Relaxed surfaces of MnCoO2 (R-3m)

Miller indices refer to the conventional cell with roughly a = 3.1 Å, c = 15.1 Å. A slab's termination, or an adsorbate's site, needn't be the most stable one. Unless it was free, the lattice is the bulk crystal's, which may come from another functional.

A (10-14) slab with OH added as an adsorbate (Co8HMn8O17, net moment 1 μB), relaxed in r2SCAN+U with the first 8 atoms held:
34
Lattice="-6.1819 0 0 -3.0909 -6.1153 0 0 0 20.8679" pbc="T T F"
Mn -7.733 -4.593 5.927
Mn -4.642 -4.593 5.931
O -6.187 -3.011 5.9
O -3.096 -3.012 5.9
O -6.181 -0.026 5.949
Co -4.644 -1.522 5.964
Co -1.551 -1.523 5.964
O -3.09 -0.026 5.952
Co -6.183 -6.092 8.092
Co -3.097 -6.085 8.09
O -7.744 -4.616 8.113
O -4.619 -4.608 8.121
Mn -6.188 -3.042 8.091
Mn -3.092 -3.028 8.094
O -4.658 -1.454 8.084
O -1.534 -1.447 8.083
O -6.184 -6.037 10.226
Co -7.741 -4.557 10.266
Co -4.67 -4.559 10.274
O -6.22 -3.055 10.252
O -3.091 -3.05 10.258
Mn -4.634 -1.475 10.27
Mn -1.557 -1.479 10.294
O -3.093 -6.035 10.416
O -7.898 -4.58 12.357
O -4.802 -4.477 12.358
Co -3.142 -3.136 12.369
Co -6.106 -2.95 12.368
O -4.442 -1.594 12.398
O -1.301 -1.417 12.435
Mn -6.207 -6.064 12.48
Mn -3.09 -6.052 12.511
O -9.179 -5.974 14.334
H -0.424 -0.568 14.731

A (10-14) slab with O added as an adsorbate (Co8Mn8O17), relaxed in r2SCAN+U with the first 8 atoms held:
33
Lattice="-6.1819 0 0 -3.0909 -6.1153 0 0 0 20.8679" pbc="T T F"
Mn -7.733 -4.593 5.927
Mn -4.642 -4.593 5.931
O -6.187 -3.011 5.9
O -3.096 -3.012 5.9
O -6.181 -0.026 5.949
Co -4.644 -1.522 5.964
Co -1.551 -1.523 5.964
O -3.09 -0.026 5.952
Co -6.188 -6.087 8.09
Co -3.091 -6.086 8.097
O -7.733 -4.601 8.116
O -4.639 -4.602 8.114
Mn -6.181 -3.042 8.101
Mn -3.099 -3.038 8.084
O -4.646 -1.459 8.087
O -1.54 -1.462 8.078
O -6.17 -6.016 10.232
Mn -1.546 -1.483 10.237
O -3.114 -6.046 10.292
Co -4.634 -4.56 10.281
Co -7.737 -4.546 10.274
O -3.081 -3.063 10.257
O -6.196 -3.048 10.324
Mn -4.638 -1.487 10.285
Mn -6.246 -5.99 12.44
O -7.739 -4.495 12.44
O -4.634 -4.543 12.443
Co -3.169 -3.113 12.402
O -4.539 -1.498 12.363
Mn -9.178 -6.051 12.546
Co -6.124 -3.083 12.473
O -1.891 -1.564 12.466
O -6.962 -1.589 13.471

A (10-14) slab with O added as an adsorbate (Co8Mn8O17, net moment 2 μB), relaxed in r2SCAN+U with the first 8 atoms held:
33
Lattice="-6.1819 0 0 -3.0909 -6.1153 0 0 0 20.8679" pbc="T T F"
Mn -7.733 -4.593 5.927
Mn -4.642 -4.593 5.931
O -6.187 -3.011 5.9
O -3.096 -3.012 5.9
O -6.181 -0.026 5.949
Co -4.644 -1.522 5.964
Co -1.551 -1.523 5.964
O -3.09 -0.026 5.952
Co -6.19 -6.089 8.089
Co -3.094 -6.085 8.093
O -7.729 -4.601 8.104
O -4.636 -4.602 8.115
Mn -6.189 -3.042 8.101
Mn -3.091 -3.031 8.091
O -4.651 -1.465 8.085
O -1.542 -1.459 8.086
O -6.208 -6.037 10.237
O -3.101 -6.034 10.294
Co -7.769 -4.572 10.267
Co -4.661 -4.574 10.26
O -6.198 -3.09 10.309
O -3.1 -3.065 10.261
Mn -4.64 -1.459 10.27
Mn -1.531 -1.442 10.266
Co -2.863 -2.931 12.324
O -4.804 -4.655 12.384
O -7.995 -4.6 12.382
Co -5.964 -2.857 12.379
O -4.345 -1.649 12.429
O -1.266 -1.47 12.407
Mn -6.417 -6.015 12.497
Mn -3.354 -5.864 12.714
O -6.075 -0.015 14.264

A (10-14) slab with O added as an adsorbate (Co8Mn8O17, net moment 2 μB), relaxed in r2SCAN+U with the first 8 atoms held:
33
Lattice="-6.1819 0 0 -3.0909 -6.1153 0 0 0 20.8679" pbc="T T F"
Mn -7.733 -4.593 5.927
Mn -4.642 -4.593 5.931
O -6.187 -3.011 5.9
O -3.096 -3.012 5.9
O -6.181 -0.026 5.949
Co -4.644 -1.522 5.964
Co -1.551 -1.523 5.964
O -3.09 -0.026 5.952
Co -6.185 -6.09 8.095
Co -3.094 -6.082 8.089
O -7.75 -4.613 8.117
O -4.619 -4.613 8.118
Mn -6.186 -3.047 8.091
Mn -3.094 -3.028 8.095
O -4.658 -1.449 8.081
O -1.53 -1.448 8.082
O -6.185 -6.033 10.227
O -6.19 -3.06 10.248
Co -7.73 -4.551 10.276
Co -4.645 -4.551 10.275
O -3.094 -3.053 10.257
Mn -4.635 -1.48 10.269
Mn -1.55 -1.479 10.271
O -3.092 -6.036 10.443
O -4.649 -4.496 12.349
O -7.752 -4.493 12.355
Co -6.18 -2.986 12.381
Co -3.097 -3.014 12.387
O -4.629 -1.508 12.406
O -1.515 -1.497 12.414
Mn -6.188 -6.048 12.468
Mn -3.098 -6.038 12.518
O -3.077 -5.971 14.226

A (10-14) slab with O2H added as an adsorbate (Co8HMn8O18, net moment 1 μB), relaxed in r2SCAN+U with the first 8 atoms held:
35
Lattice="-6.1819 0 0 -3.0909 -6.1153 0 0 0 20.8679" pbc="T T F"
Mn -7.733 -4.593 5.927
Mn -4.642 -4.593 5.931
O -6.187 -3.011 5.9
O -3.096 -3.012 5.9
O -6.181 -0.026 5.949
Co -4.644 -1.522 5.964
Co -1.551 -1.523 5.964
O -3.09 -0.026 5.952
Co -6.18 -6.089 8.093
Co -3.104 -6.079 8.088
O -7.743 -4.615 8.109
O -4.623 -4.605 8.122
Mn -6.188 -3.041 8.094
Mn -3.093 -3.031 8.092
O -4.66 -1.45 8.08
O -1.534 -1.446 8.088
O -6.186 -6.028 10.232
O -3.095 -3.054 10.245
Mn -4.629 -1.462 10.242
Co -7.733 -4.556 10.261
Co -4.686 -4.565 10.298
O -6.221 -3.056 10.261
Mn -1.566 -1.469 10.306
O -3.104 -6.021 10.413
O -7.928 -4.552 12.345
Co -3.16 -3.131 12.331
O -4.461 -1.616 12.348
O -4.804 -4.486 12.419
Co -6.101 -2.928 12.369
O -1.303 -1.391 12.444
Mn -9.22 -6.051 12.485
Mn -6.188 -6.1 12.609
O -5.83 -0.091 14.342
O -7.512 -6.029 14.629
H -7.508 -5.126 14.978

A (10-14) slab with O2H added as an adsorbate (Co8HMn8O18, net moment 1 μB), relaxed in r2SCAN+U with the first 8 atoms held:
35
Lattice="-6.1819 0 0 -3.0909 -6.1153 0 0 0 20.8679" pbc="T T F"
Mn -7.733 -4.593 5.927
Mn -4.642 -4.593 5.931
O -6.187 -3.011 5.9
O -3.096 -3.012 5.9
O -6.181 -0.026 5.949
Co -4.644 -1.522 5.964
Co -1.551 -1.523 5.964
O -3.09 -0.026 5.952
Co -6.181 -6.087 8.095
Co -3.099 -6.081 8.088
O -7.753 -4.612 8.118
O -4.627 -4.612 8.116
Mn -6.184 -3.044 8.091
Mn -3.095 -3.032 8.097
O -1.53 -1.452 8.093
O -4.65 -1.447 8.073
O -6.186 -6.027 10.236
O -6.147 -3.055 10.242
Mn -4.625 -1.475 10.246
Co -7.697 -4.552 10.27
Co -4.636 -4.561 10.295
O -3.089 -3.065 10.263
Mn -1.566 -1.468 10.295
O -3.107 -6.035 10.42
O -7.601 -4.42 12.334
Co -6.27 -2.922 12.344
O -4.46 -4.607 12.419
Co -3.082 -3.063 12.388
O -4.854 -1.46 12.353
O -1.732 -1.546 12.447
Mn -9.212 -6.035 12.477
Mn -6.191 -6.048 12.584
O -8.982 -5.975 14.346
O -7.564 -6.006 14.637
H -7.448 -5.112 14.993

A (10-14) slab with O2H added as an adsorbate (Co8HMn8O18, net moment 1 μB), relaxed in r2SCAN+U with the first 8 atoms held:
35
Lattice="-6.1819 0 0 -3.0909 -6.1153 0 0 0 20.8679" pbc="T T F"
Mn -7.733 -4.593 5.927
Mn -4.642 -4.593 5.931
O -6.187 -3.011 5.9
O -3.096 -3.012 5.9
O -6.181 -0.026 5.949
Co -4.644 -1.522 5.964
Co -1.551 -1.523 5.964
O -3.09 -0.026 5.952
Co -6.183 -6.088 8.098
Co -3.1 -6.08 8.085
O -7.753 -4.616 8.115
O -4.624 -4.612 8.121
Mn -6.189 -3.047 8.094
Mn -3.096 -3.03 8.096
O -4.657 -1.447 8.076
O -1.531 -1.448 8.089
O -6.189 -6.028 10.237
O -6.187 -3.057 10.247
Mn -4.634 -1.481 10.245
Co -4.655 -4.557 10.298
Co -7.723 -4.548 10.271
O -3.097 -3.062 10.254
Mn -1.565 -1.474 10.295
O -3.104 -6.036 10.441
O -7.739 -4.456 12.346
O -4.622 -4.516 12.403
Co -6.194 -2.976 12.37
Co -3.113 -3.014 12.38
O -4.67 -1.523 12.361
O -1.56 -1.498 12.444
Mn -9.217 -6.041 12.476
Mn -6.188 -6.062 12.557
O -9.027 -6.075 14.336
O -7.635 -6 14.673
H -7.558 -5.067 14.924

A (10-14) slab with O2H added as an adsorbate (Co8HMn8O18, net moment 1 μB), relaxed in r2SCAN+U with the first 8 atoms held:
35
Lattice="-6.1819 0 0 -3.0909 -6.1153 0 0 0 20.8679" pbc="T T F"
Mn -7.733 -4.593 5.927
Mn -4.642 -4.593 5.931
O -6.187 -3.011 5.9
O -3.096 -3.012 5.9
O -6.181 -0.026 5.949
Co -4.644 -1.522 5.964
Co -1.551 -1.523 5.964
O -3.09 -0.026 5.952
Co -6.186 -6.098 8.089
Co -3.094 -6.09 8.09
O -7.754 -4.605 8.117
O -4.624 -4.616 8.117
Mn -6.186 -3.039 8.086
Mn -3.095 -3.025 8.106
O -1.531 -1.455 8.085
O -4.653 -1.448 8.079
O -6.194 -6.058 10.214
O -6.146 -3.048 10.238
Co -7.699 -4.555 10.252
Co -4.633 -4.557 10.254
O -3.092 -3.059 10.287
Mn -4.627 -1.499 10.301
Mn -1.567 -1.491 10.287
O -3.105 -6.057 10.416
O -4.498 -4.619 12.322
O -7.538 -4.48 12.297
Mn -6.2 -6.091 12.45
Co -6.267 -2.934 12.353
Mn -3.097 -6.002 12.468
Co -3.028 -3.153 12.498
O -1.728 -1.58 12.451
O -4.905 -1.401 12.451
O -2.911 -5.641 14.32
O -2.981 -4.201 14.517
H -3.855 -4.122 14.924

A (10-14) slab with OH added as an adsorbate (Co8HMn8O17, net moment 1 μB), relaxed in r2SCAN+U with the first 8 atoms held:
34
Lattice="-6.1819 0 0 -3.0909 -6.1153 0 0 0 20.8679" pbc="T T F"
Mn -7.733 -4.593 5.927
Mn -4.642 -4.593 5.931
O -6.187 -3.011 5.9
O -3.096 -3.012 5.9
O -6.181 -0.026 5.949
Co -4.644 -1.522 5.964
Co -1.551 -1.523 5.964
O -3.09 -0.026 5.952
Co -6.188 -6.087 8.088
Co -3.092 -6.093 8.09
O -7.743 -4.588 8.107
O -4.628 -4.591 8.112
Mn -6.185 -3.039 8.083
Mn -3.096 -3.037 8.106
O -4.628 -1.474 8.085
O -1.559 -1.472 8.082
O -6.193 -6.042 10.217
O -3.089 -6.026 10.223
Co -7.732 -4.554 10.262
Co -4.643 -4.556 10.266
O -6.183 -3.067 10.253
Mn -4.638 -1.489 10.282
Mn -1.552 -1.485 10.261
O -3.096 -3.051 10.427
Mn -6.19 -6.063 12.419
Mn -3.108 -6.055 12.435
O -7.73 -4.501 12.362
O -4.669 -4.534 12.354
Co -6.185 -3.015 12.372
O -4.659 -1.487 12.433
O -1.521 -1.502 12.388
Co -3.058 -3.041 12.561
O -3.114 -3.055 14.372
H -3.93 -2.672 14.713

A (10-14) slab with OH added as an adsorbate (Co8HMn8O17, net moment 3 μB), relaxed in r2SCAN+U with the first 8 atoms held:
34
Lattice="-6.1819 0 0 -3.0909 -6.1153 0 0 0 20.8679" pbc="T T F"
Mn -7.733 -4.593 5.927
Mn -4.642 -4.593 5.931
O -6.187 -3.011 5.9
O -3.096 -3.012 5.9
O -6.181 -0.026 5.949
Co -4.644 -1.522 5.964
Co -1.551 -1.523 5.964
O -3.09 -0.026 5.952
Co -6.188 -6.089 8.091
Co -3.091 -6.094 8.092
O -7.74 -4.591 8.107
O -4.629 -4.594 8.111
Mn -6.186 -3.037 8.085
Mn -3.095 -3.036 8.102
O -4.63 -1.471 8.086
O -1.559 -1.468 8.082
O -6.192 -6.041 10.232
O -3.084 -6.033 10.235
Co -7.739 -4.551 10.262
Co -4.65 -4.55 10.256
O -6.192 -3.062 10.257
Mn -4.643 -1.488 10.286
Mn -1.549 -1.485 10.265
O -3.099 -3.047 10.406
O -7.819 -4.478 12.348
O -4.684 -4.48 12.333
Mn -6.167 -6.099 12.419
Co -6.218 -3.007 12.391
O -4.519 -1.598 12.443
O -1.462 -1.46 12.396
Mn -3.113 -6.008 12.456
Co -3.129 -3.063 12.461
O -3.026 -3.135 14.253
H -3.747 -2.6 14.607

A (10-14) slab with OH added as an adsorbate (Co8HMn8O17, net moment 1 μB), relaxed in r2SCAN+U with the first 8 atoms held:
34
Lattice="-6.1819 0 0 -3.0909 -6.1153 0 0 0 20.8679" pbc="T T F"
Mn -7.733 -4.593 5.927
Mn -4.642 -4.593 5.931
O -6.187 -3.011 5.9
O -3.096 -3.012 5.9
O -6.181 -0.026 5.949
Co -4.644 -1.522 5.964
Co -1.551 -1.523 5.964
O -3.09 -0.026 5.952
Co -6.187 -6.081 8.09
Co -3.092 -6.082 8.076
O -7.731 -4.583 8.105
O -4.64 -4.588 8.108
Mn -3.096 -3.053 8.121
Mn -6.184 -3.043 8.088
O -4.635 -1.478 8.088
O -1.552 -1.48 8.082
O -6.189 -6.043 10.22
O -3.091 -5.98 10.166
Mn -1.575 -1.471 10.23
Co -7.713 -4.58 10.295
Co -4.655 -4.579 10.303
O -6.181 -3.11 10.304
Mn -4.619 -1.473 10.253
O -3.097 -3.04 10.433
Co -6.202 -2.968 12.339
O -4.923 -1.321 12.344
O -1.293 -1.323 12.304
Mn -3.103 -6.032 12.364
O -7.793 -4.651 12.461
O -4.56 -4.647 12.471
Co -3.056 -3.167 12.597
Mn -3.089 -0.188 12.746
O -3.018 -1.902 14.102
H -3.815 -2.019 14.627

A (10-14) slab with OH added as an adsorbate (Co8HMn8O17, net moment 1 μB), relaxed in r2SCAN+U with the first 8 atoms held:
34
Lattice="-6.1819 0 0 -3.0909 -6.1153 0 0 0 20.8679" pbc="T T F"
Mn -7.733 -4.593 5.927
Mn -4.642 -4.593 5.931
O -6.187 -3.011 5.9
O -3.096 -3.012 5.9
O -6.181 -0.026 5.949
Co -4.644 -1.522 5.964
Co -1.551 -1.523 5.964
O -3.09 -0.026 5.952
Co -6.187 -6.088 8.088
Co -3.092 -6.093 8.09
O -7.743 -4.589 8.108
O -4.627 -4.592 8.112
Mn -6.184 -3.04 8.083
Mn -3.096 -3.037 8.106
O -4.629 -1.472 8.086
O -1.559 -1.473 8.082
O -6.19 -6.042 10.217
O -3.09 -6.027 10.225
Co -7.732 -4.553 10.261
Co -4.642 -4.556 10.267
O -6.185 -3.066 10.252
Mn -4.636 -1.49 10.282
Mn -1.552 -1.484 10.26
O -3.101 -3.052 10.43
Mn -6.191 -6.062 12.419
Mn -3.104 -6.052 12.434
O -7.726 -4.498 12.356
O -4.667 -4.538 12.361
Co -6.172 -3.012 12.368
O -4.661 -1.477 12.432
O -1.526 -1.511 12.391
Co -3.042 -3.038 12.569
O -3.099 -3.078 14.38
H -3.941 -2.806 14.76

A (10-14) slab with O added as an adsorbate (Co8Mn8O17, net moment 2 μB), relaxed in r2SCAN+U with the first 8 atoms held:
33
Lattice="-6.1819 0 0 -3.0909 -6.1153 0 0 0 20.8679" pbc="T T F"
Mn -7.733 -4.593 5.927
Mn -4.642 -4.593 5.931
O -6.187 -3.011 5.9
O -3.096 -3.012 5.9
O -6.181 -0.026 5.949
Co -4.644 -1.522 5.964
Co -1.551 -1.523 5.964
O -3.09 -0.026 5.952
Co -6.188 -6.087 8.088
Co -3.093 -6.091 8.092
O -7.743 -4.59 8.105
O -4.623 -4.59 8.116
Mn -6.185 -3.042 8.086
Mn -3.094 -3.036 8.102
O -4.632 -1.474 8.083
O -1.558 -1.47 8.082
O -6.201 -6.042 10.208
O -3.091 -6.029 10.236
Co -7.741 -4.552 10.263
Co -4.658 -4.555 10.275
O -6.194 -3.064 10.259
Mn -4.645 -1.49 10.271
Mn -1.551 -1.481 10.261
O -3.096 -3.056 10.434
Mn -6.221 -6.081 12.43
Mn -3.148 -6 12.442
O -4.778 -4.591 12.358
O -7.819 -4.475 12.364
Co -6.155 -3.019 12.387
O -4.545 -1.523 12.415
O -1.464 -1.515 12.383
Co -3.016 -2.97 12.484
O -3.073 -3.063 14.147

A (10-14) slab with O added as an adsorbate (Co8Mn8O17, net moment 2 μB), relaxed in r2SCAN+U with the first 8 atoms held:
33
Lattice="-6.1819 0 0 -3.0909 -6.1153 0 0 0 20.8679" pbc="T T F"
Mn -7.733 -4.593 5.927
Mn -4.642 -4.593 5.931
O -6.187 -3.011 5.9
O -3.096 -3.012 5.9
O -6.181 -0.026 5.949
Co -4.644 -1.522 5.964
Co -1.551 -1.523 5.964
O -3.09 -0.026 5.952
Co -6.202 -6.082 8.093
Co -3.093 -6.082 8.075
O -7.753 -4.599 8.108
O -4.641 -4.605 8.097
Mn -6.178 -3.057 8.076
Mn -3.109 -3.056 8.111
O -4.636 -1.462 8.063
O -1.55 -1.472 8.192
O -3.228 -6.099 10.17
O -6.231 -6.026 10.189
O -6.099 -3.063 10.192
Mn -1.526 -1.466 10.222
Co -4.68 -4.594 10.304
Co -7.69 -4.544 10.295
O -2.909 -2.936 10.28
Mn -4.613 -1.484 10.258
O -1.43 -1.48 12.07
Co -6.132 -3.056 12.323
O -4.802 -1.478 12.284
Mn -3.076 -5.995 12.421
O -7.652 -4.502 12.377
O -4.587 -4.493 12.38
Co -3.054 -2.983 12.588
Mn -3.11 -0.06 12.708
O -3.204 -1.703 14.002

A (10-14) slab with O added as an adsorbate (Co8Mn8O17, net moment 2 μB), relaxed in r2SCAN+U with the first 8 atoms held:
33
Lattice="-6.1819 0 0 -3.0909 -6.1153 0 0 0 20.8679" pbc="T T F"
Mn -7.733 -4.593 5.927
Mn -4.642 -4.593 5.931
O -6.187 -3.011 5.9
O -3.096 -3.012 5.9
O -6.181 -0.026 5.949
Co -4.644 -1.522 5.964
Co -1.551 -1.523 5.964
O -3.09 -0.026 5.952
Co -6.186 -6.102 8.07
Co -3.094 -6.097 8.091
O -7.747 -4.58 8.111
O -4.624 -4.58 8.11
Mn -6.186 -3.041 8.091
Mn -3.095 -3.028 8.11
O -4.634 -1.487 8.087
O -1.553 -1.487 8.088
O -6.186 -6.084 10.14
O -3.095 -6.034 10.21
Co -7.738 -4.588 10.249
Co -4.634 -4.584 10.248
O -6.182 -3.035 10.296
Mn -4.672 -1.46 10.298
Mn -1.522 -1.455 10.294
O -3.092 -3.072 10.513
O -7.456 -4.763 12.288
O -4.919 -4.739 12.28
Co -6.232 -3.111 12.362
Mn -3.088 -0.033 12.362
O -4.542 -1.399 12.485
O -1.623 -1.417 12.482
Co -3.123 -2.868 12.589
Mn -3.095 -5.701 12.826
O -3.092 -3.943 13.919

A (10-14) slab with O added as an adsorbate (Co8Mn8O17), relaxed in r2SCAN+U with the first 8 atoms held:
33
Lattice="-6.1819 0 0 -3.0909 -6.1153 0 0 0 20.8679" pbc="T T F"
Mn -7.733 -4.593 5.927
Mn -4.642 -4.593 5.931
O -6.187 -3.011 5.9
O -3.096 -3.012 5.9
O -6.181 -0.026 5.949
Co -4.644 -1.522 5.964
Co -1.551 -1.523 5.964
O -3.09 -0.026 5.952
Co -6.203 -6.078 8.086
Co -3.09 -6.08 8.077
O -7.752 -4.598 8.105
O -4.641 -4.599 8.095
Mn -6.177 -3.06 8.089
Mn -3.105 -3.06 8.11
O -4.637 -1.467 8.064
O -1.546 -1.475 8.191
O -3.228 -6.082 10.171
O -6.215 -6.015 10.166
O -6.113 -3.065 10.224
Mn -1.544 -1.461 10.206
Co -7.679 -4.562 10.327
Co -4.665 -4.582 10.305
O -2.902 -2.962 10.279
Mn -4.595 -1.477 10.265
O -1.513 -1.459 12.052
Co -6.101 -3.076 12.334
O -4.887 -1.423 12.311
Mn -3.142 -5.99 12.397
O -7.583 -4.545 12.444
O -4.443 -4.373 12.386
Co -3.005 -2.974 12.706
Mn -3.251 -0.244 12.888
O -2.974 -1.885 14.049

A (10-14) slab with O added as an adsorbate (Co8Mn8O17), relaxed in r2SCAN+U with the first 8 atoms held:
33
Lattice="-6.1819 0 0 -3.0909 -6.1153 0 0 0 20.8679" pbc="T T F"
Mn -7.733 -4.593 5.927
Mn -4.642 -4.593 5.931
O -6.187 -3.011 5.9
O -3.096 -3.012 5.9
O -6.181 -0.026 5.949
Co -4.644 -1.522 5.964
Co -1.551 -1.523 5.964
O -3.09 -0.026 5.952
Co -6.187 -6.081 8.087
Co -3.074 -6.081 8.088
O -7.723 -4.599 8.097
O -4.637 -4.596 8.106
Mn -6.171 -3.058 8.075
Mn -3.097 -3.063 8.117
O -4.636 -1.467 8.064
O -1.548 -1.478 8.191
O -3.047 -6.02 10.175
O -6.338 -3.009 10.207
Mn -1.555 -1.493 10.203
O -2.934 -0.027 10.186
Co -7.744 -4.562 10.315
Co -4.627 -4.576 10.302
O -3.125 -3.079 10.278
Mn -4.61 -1.491 10.258
O -1.514 -1.495 12.039
Co -6.181 -3.12 12.338
O -4.888 -1.516 12.298
Mn -3.135 -6.04 12.38
O -7.623 -4.616 12.418
O -4.54 -4.463 12.401
Co -3.139 -2.993 12.682
Mn -3.215 -0.249 12.84
O -2.993 -1.917 14.024

A (10-14) slab with O added as an adsorbate (Co8Mn8O17), relaxed in r2SCAN+U with the first 8 atoms held:
33
Lattice="-6.1819 0 0 -3.0909 -6.1153 0 0 0 20.8679" pbc="T T F"
Mn -7.733 -4.593 5.927
Mn -4.642 -4.593 5.931
O -6.187 -3.011 5.9
O -3.096 -3.012 5.9
O -6.181 -0.026 5.949
Co -4.644 -1.522 5.964
Co -1.551 -1.523 5.964
O -3.09 -0.026 5.952
Co -6.183 -6.078 8.078
Co -3.111 -6.08 8.084
O -7.74 -4.594 8.101
O -4.653 -4.598 8.097
Mn -6.201 -3.057 8.079
Mn -3.089 -3.065 8.126
O -1.548 -1.47 8.062
O -4.626 -1.478 8.188
O -6.316 -6.11 10.164
O -3.13 -5.997 10.155
O -6.012 -2.964 10.203
Mn -4.621 -1.466 10.204
Co -7.746 -4.586 10.314
Co -4.655 -4.565 10.31
O -3.05 -3.066 10.318
Mn -1.567 -1.476 10.259
O -4.659 -1.444 12.04
Co -6.173 -3.093 12.331
O -1.286 -1.492 12.3
Mn -3.059 -6.002 12.378
O -4.751 -4.603 12.404
O -7.812 -4.432 12.395
Co -3.027 -2.963 12.645
Mn -2.966 -0.239 12.887
O -3.181 -1.936 14.025

A (10-14) slab with O added as an adsorbate (Co8Mn8O17), relaxed in r2SCAN+U with the first 8 atoms held:
33
Lattice="-6.1819 0 0 -3.0909 -6.1153 0 0 0 20.8679" pbc="T T F"
Mn -7.733 -4.593 5.927
Mn -4.642 -4.593 5.931
O -6.187 -3.011 5.9
O -3.096 -3.012 5.9
O -6.181 -0.026 5.949
Co -4.644 -1.522 5.964
Co -1.551 -1.523 5.964
O -3.09 -0.026 5.952
Co -6.203 -6.087 8.1
Co -3.091 -6.091 8.086
O -7.744 -4.602 8.103
O -4.637 -4.602 8.104
Mn -6.174 -3.054 8.087
Mn -3.107 -3.048 8.091
O -4.642 -1.459 8.057
O -1.551 -1.472 8.203
O -6.229 -6.043 10.205
O -6.129 -3.078 10.212
O -2.939 -2.961 10.239
Mn -1.545 -1.497 10.233
O -0.156 -0.031 10.191
Co -4.646 -4.574 10.278
Co -7.709 -4.533 10.271
Mn -4.616 -1.514 10.289
O -1.524 -1.5 12.11
O -7.665 -4.562 12.309
O -4.624 -4.546 12.344
Mn -3.077 -6.035 12.447
Co -6.156 -3.063 12.365
O -4.747 -1.493 12.37
Mn -3.119 -0.019 12.471
Co -3.074 -3.046 12.743
O -2.841 -2.669 14.346

A (10-14) slab with O2H added as an adsorbate (Co8HMn8O18, net moment 1 μB), relaxed in r2SCAN+U with the first 8 atoms held:
35
Lattice="-6.1819 0 0 -3.0909 -6.1153 0 0 0 20.8679" pbc="T T F"
Mn -7.733 -4.593 5.927
Mn -4.642 -4.593 5.931
O -6.187 -3.011 5.9
O -3.096 -3.012 5.9
O -6.181 -0.026 5.949
Co -4.644 -1.522 5.964
Co -1.551 -1.523 5.964
O -3.09 -0.026 5.952
Co -6.195 -6.091 8.09
Co -3.081 -6.089 8.088
O -7.729 -4.597 8.099
O -4.64 -4.608 8.1
Mn -6.165 -3.051 8.089
Mn -3.115 -3.052 8.102
O -4.639 -1.456 8.058
O -1.55 -1.483 8.215
O -6.12 -6.092 10.185
O -3.132 -6.061 10.173
Co -7.726 -4.539 10.239
O -6.229 -3 10.229
Mn -1.541 -1.486 10.214
Co -4.643 -4.554 10.292
O -3.08 -3.01 10.257
Mn -4.637 -1.506 10.324
O -1.524 -1.453 12.063
O -7.69 -4.592 12.247
Mn -6.206 -6.099 12.438
Mn -3.073 -6.028 12.399
O -4.655 -4.532 12.368
O -4.707 -1.483 12.43
Co -6.179 -3.046 12.515
Co -3.045 -3.068 12.569
O -7.188 -2.974 14.419
O -2.478 -2.753 14.358
H -6.946 -2.293 15.058

A (10-14) slab with O2H added as an adsorbate (Co8HMn8O18, net moment 3 μB), relaxed in r2SCAN+U with the first 8 atoms held:
35
Lattice="-6.1819 0 0 -3.0909 -6.1153 0 0 0 20.8679" pbc="T T F"
Mn -7.733 -4.593 5.927
Mn -4.642 -4.593 5.931
O -6.187 -3.011 5.9
O -3.096 -3.012 5.9
O -6.181 -0.026 5.949
Co -4.644 -1.522 5.964
Co -1.551 -1.523 5.964
O -3.09 -0.026 5.952
Co -6.186 -6.091 8.091
Co -3.094 -6.094 8.09
O -7.741 -4.586 8.105
O -4.63 -4.595 8.111
Mn -6.176 -3.037 8.094
Mn -3.102 -3.036 8.097
O -4.63 -1.466 8.088
O -1.557 -1.477 8.077
O -6.183 -6.039 10.222
O -3.102 -6.039 10.23
Co -7.724 -4.551 10.223
Mn -1.541 -1.494 10.246
Co -4.643 -4.545 10.287
O -6.169 -3.055 10.288
Mn -4.646 -1.501 10.306
O -3.113 -3.053 10.399
O -7.745 -4.505 12.264
Mn -6.203 -6.077 12.406
Mn -3.089 -6.051 12.416
O -4.571 -4.485 12.407
Co -2.987 -3.062 12.436
O -1.632 -1.526 12.362
Co -6.197 -3.038 12.509
O -4.645 -1.511 12.462
O -2.733 -3.191 14.252
O -7.492 -3.094 14.531
H -1.261 -2.187 14.863

A (10-14) slab with O2H added as an adsorbate (Co8HMn8O18, net moment 1 μB), relaxed in r2SCAN+U with the first 8 atoms held:
35
Lattice="-6.1819 0 0 -3.0909 -6.1153 0 0 0 20.8679" pbc="T T F"
Mn -7.733 -4.593 5.927
Mn -4.642 -4.593 5.931
O -6.187 -3.011 5.9
O -3.096 -3.012 5.9
O -6.181 -0.026 5.949
Co -4.644 -1.522 5.964
Co -1.551 -1.523 5.964
O -3.09 -0.026 5.952
Co -6.174 -6.092 8.091
Co -3.106 -6.091 8.09
O -7.731 -4.611 8.099
O -4.641 -4.601 8.099
Mn -6.208 -3.054 8.092
Mn -3.074 -3.053 8.094
O -1.547 -1.456 8.055
O -4.642 -1.484 8.218
O -9.227 -6.075 10.182
O -6.237 -6.08 10.184
Co -4.64 -4.542 10.239
O -6.158 -3.015 10.238
O -3.125 -3.006 10.238
Mn -4.645 -1.489 10.215
Co -7.734 -4.556 10.295
Mn -1.555 -1.513 10.321
O -4.656 -1.455 12.066
O -4.677 -4.574 12.257
Mn -6.166 -6.086 12.423
Mn -3.118 -6.03 12.425
O -7.72 -4.53 12.376
O -1.502 -1.482 12.426
Co -6.179 -3.035 12.496
Co -3.145 -3.046 12.605
O -3.73 -2.76 14.395
O -5.218 -2.69 14.394
H -5.412 -3.274 15.138
